Relaxed structures: PtAl with Au on 2 of 12 Pt sites

The cell and atoms relaxed within their starting symmetry. The learned potential PET-MAD chose the sites of any additives.

The crystal (Al12Au2Pt10), relaxed in r2SCAN:
24
Lattice="6.951 -0.0008 0.003 -3.4762 6.0097 -0.0056 0.0037 -0.0057 8.492" pbc="T T T"
Al 2.38 5.355 0.439
Al 2.886 2.422 0.461
Al -1.726 4.185 0.467
Pt -0.016 6.002 1.32
Al -0.045 2.017 1.555
Pt -2.834 5.634 2.347
Pt 4.547 2.621 2.431
Pt 1.724 3.733 2.385
Al 5.231 0.224 3.217
Al 2.328 1.369 3.212
Al -0.665 4.392 3.28
Pt -0.03 2.001 4.193
Al 3.47 4.088 4.318
Au 4.085 1.657 5.201
Pt 1.098 4.658 5.186
Pt -1.719 5.786 5.235
Al 6.291 0.347 6.081
Al 1.691 2.308 6.072
Al -1.049 3.413 6.137
Pt 3.497 3.994 6.99
Al 0.078 5.939 7.183
Au 1.141 0.625 8.048
Pt 5.24 1.696 8.036
Pt 0.663 3.585 8.074
